Relaxed structures: amorphous Al73Ta22Sc5 oxide

A learned potential made each cell by melting and quenching, and DFT then relaxed it at 0 K.

A cell of the glass, with its volume free (Al26O62Sc2Ta8), relaxed in r2SCAN+rVV10:
98
Lattice="10.3812 0 0 0 10.3812 0 0 0 10.3812" pbc="T T T"
O 5.239 6.486 0.037
O 3.771 1.204 0.056
O 9.841 8.184 0.071
O 7.734 6.745 0.251
O 2.456 8.78 0.472
Ta 9.517 6.079 0.867
Sc 3.33 6.755 0.943
Ta 3.992 9.952 0.918
O 7.804 2.303 1.158
O 2.206 4.94 1.266
O 7.215 8.78 1.457
O 9.199 4.445 1.61
O 6.555 4.929 1.608
Ta 7.595 0.349 1.678
O 5.682 0.737 1.745
O 4.752 8.332 1.709
Ta 6.252 6.959 1.932
O 0.33 6.857 2.048
Al 7.696 3.742 2.344
O 4.424 6.142 2.586
O 3.554 0.089 2.716
Al 2.294 4.185 2.788
O 8.912 0.283 2.968
O 7.96 6.638 2.978
O 3.507 2.871 3.078
O 6.449 2.806 3.442
O 0.965 3.132 3.397
Ta 5.008 1.448 3.544
O 2.341 8.022 3.514
Al 0.931 6.946 3.643
O 1.307 0.58 3.923
Al 4.025 7.28 3.922
O 6.013 7.584 3.877
O 8.431 4.105 4.022
O 1.862 5.464 3.968
Al 2.24 2.083 4.212
Al 2.723 9.776 4.248
O 6.109 0.124 4.263
Al 9.979 0.501 4.331
Al 10.041 3.559 4.497
O 9.864 6.892 4.772
O 3.623 1.075 4.917
Ta 7.726 6.813 4.891
O 4.151 8.775 4.968
O 9.527 2.007 5.145
Al 7.051 3.496 5.098
Al 5.915 9.009 5.215
O 6.475 5.209 5.313
O 3.769 6.246 5.384
O 7.793 8.667 5.429
O 2.635 3.294 5.536
Al 2.274 5.043 5.708
O 9.854 9.87 5.727
O 1.926 9.351 5.769
O 5.715 2.469 5.86
O 0.327 4.412 5.877
Al 10.244 6.028 6.294
O 6.082 7.436 6.305
Al 5.199 5.874 6.434
Al 4.034 2.857 6.483
Sc 2.858 7.915 6.634
O 7.995 3.421 6.711
O 1.516 6.432 6.678
O 8.582 6.112 6.83
Al 9.185 1.993 6.945
Al 8.574 9.46 6.926
Al 0.827 10.014 6.902
O 7.865 0.729 7.039
O 5.614 9.855 6.972
O 4.038 4.577 7.158
Al 6.109 1.25 7.306
O 0.64 1.354 7.264
O 4.299 1.759 7.784
Al 7.723 4.824 7.76
O 4.277 7.159 7.92
O 6.149 5.591 8.101
O 10.002 9.272 8.072
Ta 5.715 8.409 8.201
O 2.072 9.128 8.189
O 7.605 8.503 8.463
O 9.369 2.329 8.771
Al 4.297 5.43 8.78
Al 0.718 1.966 8.926
O 6.413 1.825 9.032
O 1.824 3.212 9.244
Al 4.68 2.289 9.418
O 7.745 4.222 9.455
O 2.791 5.967 9.489
Al 7.929 2.436 9.749
Ta 0.885 9.208 9.665
O 5.149 9.335 9.696
O 4.881 4.004 9.778
O 0.103 5.525 9.769
Al 1.665 4.731 9.981
O 0.801 0.594 10.056
Al 6.348 5.038 10.208
Al 8.128 8.594 10.217
O 8.26 0.055 10.343

A cell of the glass, with its volume free (Al28O65Sc2Ta8), relaxed in r2SCAN+rVV10:
103
Lattice="10.8166 0 0 0 10.8166 0 0 0 10.8166" pbc="T T T"
Al 2.336 2.44 0.038
O 1.516 7.176 0.087
O 4.161 2.714 0.201
O 6.462 8.734 0.176
Al 2.634 10.291 0.304
O 9.463 2.005 0.364
Al 5.721 3.485 0.393
Ta 10.087 0.142 0.616
Al 7.512 5.759 0.677
O 8.533 4.504 1.306
O 0.704 5.003 1.31
O 6.541 2.21 1.406
O 1.571 2.031 1.562
O 3.33 6.089 1.868
O 6.715 6.684 1.931
Al 6.512 8.469 1.914
Ta 8.395 2.308 1.952
O 10.703 9.914 2.007
O 2.814 10.173 2.032
Al 10.04 4.773 2.141
O 8.752 0.555 2.217
O 5.47 4.251 2.17
Sc 1.45 6.62 2.426
Ta 4.964 6.027 2.64
O 4.924 8.309 2.681
O 5.281 0.346 2.946
O 9.865 3.227 2.985
Al 1.274 10.014 2.968
Ta 5.439 2.175 3.229
O 7.568 9 3.212
Al 4.146 9.822 3.178
Al 1.943 2.165 3.258
O 3.651 2.627 3.284
O 10.224 6.081 3.275
O 1.448 8.371 3.463
O 7.381 2.546 3.778
O 1.352 0.618 3.969
O 1.894 6.12 4.367
O 4.817 5.891 4.456
O 1.125 3.201 4.552
Al 10.203 3.17 4.68
O 3.45 9.945 4.793
Al 9.777 6.195 4.956
Ta 7.578 8.506 5.006
O 8.111 6.751 5.051
Al 1.482 7.805 5.13
O 5.587 2.031 5.235
Al 3.314 5.898 5.332
O 9.216 2.001 5.484
Al 1.934 0.198 5.655
O 2.988 1.705 5.667
Al 7.361 2.146 5.663
O 9.69 4.579 5.679
O 5.834 8.614 5.675
O 0.938 9.46 5.814
O 10.791 7.208 5.986
O 3.076 7.559 6.037
O 8.914 9.298 6.011
Al 1.869 2.964 6.159
O 3.206 4.431 6.263
Al 4.455 1.583 6.546
Ta 4.157 9.169 6.573
O 0.778 1.381 6.703
O 7.127 3.505 6.836
O 5.301 0.044 6.869
O 7.811 0.91 7.081
Al 9.682 1.254 7.059
Al 8.737 4.068 7.092
O 2.828 10.465 7.239
Ta 10.521 8.85 7.268
O 1.387 3.831 7.614
O 9.651 2.844 7.977
O 10.216 10.607 7.985
Al 6.683 10.768 8.004
O 3.982 2.432 8.067
Ta 3.249 4.574 8.248
O 5.038 4.996 8.218
O 4.495 8.411 8.237
O 8.176 5.152 8.372
O 1.226 8.683 8.421
O 9.401 7.772 8.456
Sc 1.437 0.383 8.623
Al 6.563 4.234 8.645
O 6.989 9.131 8.566
O 2.625 6.281 8.694
Al 0.229 3.428 8.861
Al 9.313 6.188 9.198
O 5.572 0.159 9.44
O 6.209 2.734 9.539
O 10.672 5.101 9.494
Al 2.396 7.862 9.509
Al 4.691 1.689 9.589
O 0.928 2.071 9.664
Al 5.286 9.202 9.672
Al 8.019 8.554 9.863
O 3.069 0.828 10.076
O 2.341 4.137 10.051
O 3.549 8.979 10.384
O 6.363 4.983 10.477
Al 1.286 5.488 10.545
O 8.953 9.874 10.516
O 0.946 10.395 10.543
O 8.456 6.913 10.567

A cell of the glass, with its volume free (Al26O62Sc2Ta8), relaxed in r2SCAN+rVV10:
98
Lattice="10.3929 0 0 0 10.3929 0 0 0 10.3929" pbc="T T T"
Al 5.064 2.873 0.019
O 6.817 2.343 0.084
O 3.586 3.786 0.306
Ta 2.438 5.163 0.274
O 6.799 7.601 0.324
Al 7.686 3.946 0.39
O 8.949 5.537 0.445
Al 5.408 6.377 0.415
O 5.98 4.605 0.633
O 3.644 6.542 0.718
O 3.064 9.615 0.669
Al 4.771 10.152 0.825
O 8.989 8.557 1.028
Al 9.256 10.329 1.116
O 0.752 10.351 1.098
O 4.537 1.492 1.161
Al 9.876 7.011 1.184
O 9.531 1.561 1.933
O 5.365 8.978 1.992
Al 1.865 9.137 2.036
O 0.907 7.647 2.056
Ta 7.246 8.166 2.131
O 2.09 2.466 2.213
O 7.717 3.77 2.246
O 1.789 5.238 2.197
O 5.752 6.446 2.207
Al 0.852 1.215 2.493
O 7.811 10.06 2.491
Al 6.008 4.636 2.552
Al 3.985 2.106 2.744
O 8.59 6.777 2.662
Al 1.235 3.802 3.079
O 4.505 3.805 3.112
O 3.053 8.368 3.091
Al 9.01 2.69 3.18
O 9.896 4.271 3.243
Al 2.053 6.806 3.209
Al 4.685 7.632 3.177
O 5.591 1.401 3.518
O 1.282 10.153 3.459
Al 8.473 5.28 3.558
Al 7.115 0.635 3.832
O 3.664 6.275 3.909
O 0.403 2.186 4.028
O 6.308 7.991 3.996
O 6.766 5.029 4.093
O 3.31 1.346 4.198
O 8.21 1.852 4.516
Al 3.722 4.656 4.488
O 0.919 6.762 4.611
O 2.041 4.044 4.671
Al 2.352 0.022 4.802
Al 4.87 0.772 5.077
O 6.495 10.345 5.329
O 8.745 5.515 5.401
O 8.741 8.22 5.373
O 3.793 9.673 5.519
Ta 1.059 2.703 5.83
Al 6.997 5.055 5.812
Ta 9.987 6.956 5.844
Sc 6.812 8.412 5.906
O 4.382 4.702 6.063
O 1.685 0.908 6.244
Al 8.244 2.019 6.429
O 7.012 3.424 6.388
O 4.576 1.778 6.504
O 9.8 3.016 6.536
O 6.244 6.407 6.641
O 9.231 0.479 6.927
O 0.335 8.374 7.012
Al 3.956 8.981 7.125
O 3.269 7.381 7.154
O 2.213 3.189 7.266
Al 5.766 2.704 7.496
O 5.627 8.928 7.508
O 0.05 5.933 7.584
Ta 4.523 5.742 7.65
O 7.098 1.524 7.823
Ta 3.021 1.561 7.931
Ta 9.529 9.558 8.145
O 8.041 8.433 8.236
O 3.056 9.978 8.26
O 5.362 4.228 8.425
Sc 1.572 7.336 8.356
O 2.82 5.593 8.748
O 4.603 1.978 8.918
O 5.311 6.881 9.071
Al 6.384 8.385 9.056
O 8.501 3.838 9.174
Ta 9.977 4.959 9.25
O 0.711 9.134 9.25
O 1.833 1.5 9.357
Al 7.158 0.96 9.462
O 8.798 0.267 9.76
O 6.036 10.013 9.926
O 0.898 3.946 9.99
Al 1.848 10.267 9.959
O 0.677 6.531 10.112

A cell of the glass, with its volume free (Al27O62ScTa8), relaxed in r2SCAN+rVV10:
98
Lattice="10.4208 0 0 0 10.4208 0 0 0 10.4208" pbc="T T T"
O 3.992 3.77 0.117
O 0.067 0.182 0.244
Al 5.356 9.902 0.331
O 0.985 3.58 0.366
O 5.684 5.687 0.458
O 2.556 1.672 0.577
Al 0.698 1.861 0.761
O 9.239 2.306 0.92
Al 5.662 3.883 1.029
Al 2.526 3.931 1.111
O 3.866 7.783 1.132
Al 0.446 9.101 1.08
Al 8.774 6.609 1.314
O 6.274 8.711 1.307
O 8.053 0.133 1.412
O 2.311 5.664 1.446
Al 5.621 7.067 1.542
O 9.339 8.29 1.507
O 4.174 10.358 1.539
O 10.215 5.662 1.629
O 5.286 2.356 1.974
Al 3.664 1.59 2.136
Al 7.773 8.962 2.223
O 7.362 6.696 2.337
Al 3.319 9.044 2.298
Al 9.12 1.281 2.386
O 1.568 9.318 2.409
O 0.63 1.666 2.546
O 2.873 3.205 2.641
O 6.707 4.155 2.558
O 5.029 6.542 3.125
Ta 0.909 6.005 3.267
Al 6.415 2.473 3.519
O 2.89 0.815 3.623
O 9.731 10.406 3.631
Al 1.133 0.179 3.736
O 8.241 2.09 3.691
Ta 6.464 5.472 3.947
O 2.481 6.741 3.887
O 4.151 8.93 3.856
Al 1.742 2.834 3.958
O 0.775 4.36 4.024
O 7.809 8.78 3.963
O 10.166 7.2 4.119
O 5.735 1.026 4.195
Al 4.337 0.162 4.528
Al 4.036 7.278 4.51
O 6.162 3.707 4.915
O 0.699 1.706 5.021
O 7.854 5.923 5.021
Ta 9.333 8.816 5.02
Al 9.308 1.505 5.052
O 1.101 9.374 5.141
O 2.858 2.914 5.373
O 5.101 6.077 5.424
O 8.866 0.074 6.027
O 3.809 0.139 6.192
O 3.585 7.818 6.231
O 8.692 2.433 6.464
O 8.672 7.978 6.556
Al 6.231 3.529 6.692
Al 8.154 6.255 6.729
Ta 1.958 2.127 6.795
O 2.425 5.414 6.905
Ta 2.155 9.195 6.865
O 9.804 5.551 7.05
Al 7.751 0.962 7.185
O 6.131 1.855 7.238
Ta 4.113 6.056 7.158
O 6.597 9.906 7.15
O 1.257 0.416 7.322
O 7.602 4.517 7.346
O 0.715 3.31 7.369
Al 9.374 3.813 7.377
O 1.117 7.815 7.495
O 5.078 4.506 7.648
Al 0.94 6.076 7.618
Ta 4.899 0.213 7.912
O 6.772 6.872 7.851
O 3.429 1.984 8.095
Al 7.125 8.564 8.242
O 3.327 9.596 8.377
O 3.806 6.746 8.916
O 8.218 1.147 8.975
O 9.351 3.72 9.147
Sc 6.87 5.325 9.247
O 5.644 9.155 9.179
O 8.401 8.877 9.344
O 1.117 5.77 9.378
O 5.077 1.015 9.761
Al 3.748 2.187 9.785
Al 8.259 2.632 9.943
O 6.756 3.445 10.124
Al 8.775 10.329 10.133
O 8.61 5.877 10.166
Al 10.224 4.853 10.275
Ta 2.598 6.825 10.362
O 1.432 8.203 10.409

A cell of the glass, with its volume free (Al26O62Sc2Ta8), relaxed in r2SCAN+rVV10:
98
Lattice="10.316 0 0 0 10.316 0 0 0 10.316" pbc="T T T"
O 6.749 2.795 0.096
Ta 1.465 5.669 0.235
O 2.974 0.202 0.303
Al 1.527 9.514 0.3
O 1.525 7.662 0.353
O 4.992 4.959 0.589
O 5.592 9.951 0.628
Al 7.939 1.675 0.686
Al 2.7 1.939 0.762
O 9.56 2.293 1.026
Al 7.9 5.743 1.111
O 6.763 7.163 1.092
Sc 7.491 9.128 1.11
Al 5.732 3.462 1.447
O 4.109 2.621 1.523
O 3.884 8.234 1.517
O 1.097 4.368 1.643
Ta 5 6.631 1.562
O 2.903 6.085 1.918
O 1.321 9.466 2.026
O 7.603 0.682 2.052
O 7.141 4.506 2.069
Al 2.164 7.838 2.149
Al 4.773 9.652 2.141
O 1.595 1.675 2.245
Al 0.217 2.824 2.428
O 8.925 8.953 2.59
O 8.664 6.304 2.654
O 0.857 6.88 3.035
O 3.882 0.488 3.122
O 5.989 8.855 3.076
O 5.901 2.731 3.19
O 5.466 6.021 3.233
Al 8.688 0.32 3.39
Ta 1.943 5.205 3.43
Al 9.6 7.594 3.488
O 9.255 2.129 3.641
Al 7.253 5.554 3.585
Ta 1.871 0.127 3.695
O 3.315 3.961 3.684
O 2.737 8.534 3.664
Ta 4.242 2.303 3.776
O 0.45 4.11 3.894
O 0.051 10.284 4.238
O 2.158 1.826 4.665
Al 6.529 8.572 4.697
Al 9.396 3.414 4.84
O 8.145 4.666 4.881
O 2.827 6.143 4.926
O 7.257 6.951 4.906
O 7.838 9.88 4.867
Al 3.248 7.998 5.213
O 9.917 7.998 5.298
O 2.729 9.86 5.509
O 4.793 1.988 5.598
O 4.982 8.278 5.788
Al 9.42 9.742 5.826
Al 1.6 2.229 6.296
O 0.03 3.1 6.299
Al 7.718 5.87 6.282
O 0.468 0.489 6.63
Al 2.723 5.377 6.597
O 2.137 7.85 6.588
O 2.943 3.621 6.759
Al 0.388 7.22 6.781
O 1.028 5.566 6.915
Ta 1.961 9.749 7.25
O 7.788 4.437 7.34
O 9.11 6.501 7.315
O 2.699 1.292 7.4
O 4.082 6.173 7.4
O 8.487 9.853 7.388
Ta 4.492 2.438 7.467
O 6.742 6.999 7.591
O 6.578 1.981 7.681
Sc 9.797 4.412 7.815
Ta 5.04 7.852 7.82
O 0.403 8.6 7.987
Al 7.173 0.425 8.165
O 5.297 4.022 8.325
O 5.844 9.582 8.335
O 3.45 9.153 8.461
Al 7.178 3.465 8.715
O 9.097 2.781 8.846
Al 8.102 6.751 8.782
Al 9.386 9.464 8.896
O 4.484 1.563 9.093
Al 4.486 5.35 9.152
O 2.756 5.168 9.386
O 10.279 5.495 9.573
O 4.887 7.074 9.57
Al 4.466 10.216 9.601
O 0.353 0.154 9.689
O 7.725 5.325 9.737
O 8.055 0.349 9.759
Al 0.057 1.998 9.79
O 8.58 8.129 9.751
O 1.638 2.641 9.88

A cell of the glass, with its volume free (Al26O62Sc2Ta8), relaxed in r2SCAN+rVV10:
98
Lattice="10.4594 0 0 0 10.4594 0 0 0 10.4594" pbc="T T T"
O 2.788 2.393 0.11
O 0.609 7.579 0.245
Al 4.827 8.008 0.156
O 0.555 1.315 0.298
O 3.469 6.771 0.304
O 2.171 9.825 0.534
Al 4.499 2.506 0.607
Al 9.38 0.921 0.721
O 5.946 6.706 0.877
O 4.697 4.106 1.023
O 6.741 10.118 1.136
Al 2.362 0.964 1.213
Al 0.848 8.991 1.296
O 8.771 5.287 1.446
Al 8.049 8.943 1.448
O 9.666 9.736 1.417
Al 4.556 5.711 1.5
O 4.161 1.113 1.625
O 8.698 2 1.933
Al 7.316 6.37 1.956
O 4.391 8.666 1.969
Al 5.196 10.231 2.018
O 7.798 7.831 2.699
O 1.736 1.191 2.843
O 0.502 3.687 2.81
Al 9.807 4.987 2.898
O 6.25 5.334 2.932
O 1.48 8.556 2.907
O 3.593 6.265 2.983
Al 3.216 8.061 3.186
O 10.354 6.503 3.508
O 5.577 0.211 3.662
O 3.151 3.539 3.72
Ta 8.521 2.031 3.776
O 8.215 0.208 3.893
O 8.621 4.078 3.862
Ta 1.506 2.61 4.003
Ta 6.904 4.736 4.62
Ta 3.136 5.236 4.643
Ta 0.488 7.929 4.619
O 3.689 9.009 4.665
O 10.141 1.878 4.82
O 6.887 2.582 4.764
O 2.251 7.105 4.85
O 4.881 4.85 5.124
O 7.831 6.197 5.108
O 1.406 4.421 5.248
O 9.115 8.319 5.227
Al 8.192 9.754 5.337
Ta 4.953 10.222 5.311
O 0.91 9.584 5.584
O 1.946 1.721 5.817
O 6.566 9.357 5.846
O 4.656 1.534 5.985
Al 0.345 0.755 6.236
O 0.068 6.64 6.293
Al 6.03 2.687 6.449
Al 8.744 6.981 6.356
O 6.707 4.389 6.528
O 5.034 7.231 6.534
O 9.017 0.209 6.594
Sc 3.207 7.887 6.61
O 3.001 5.685 6.683
Al 3.25 2.188 7.098
Ta 0.986 5.038 7.122
O 9.812 4.105 7.225
O 4.379 9.588 7.234
Sc 5.093 5.366 7.37
Al 6.042 8.449 7.508
O 7.279 2.245 7.645
O 4.705 3.253 7.631
O 7.554 7.322 7.575
O 2.049 3.445 7.823
O 10.432 1.645 7.986
Al 8.967 2.747 7.98
Al 8.673 10.11 8.288
O 2.717 1.007 8.366
O 6.901 9.827 8.35
O 9.828 8.851 8.481
O 2.641 8.348 8.587
O 1.299 6.008 8.684
Al 3.442 9.916 8.819
O 6.302 5.021 9.046
O 5.565 7.55 9.027
Al 6.599 3.276 9.07
O 8.946 6.01 9.282
Al 7.133 6.647 9.273
Ta 1.302 2.428 9.353
O 8.342 3.34 9.575
Al 9.626 7.612 9.637
O 8.382 0.631 9.776
Al 2.077 7.144 9.751
Al 6.473 0.228 9.86
O 5.822 1.955 9.997
O 0.377 3.892 10.015
O 4.771 9.795 10.01
Al 9.262 4.638 10.297
O 8.054 7.937 10.436
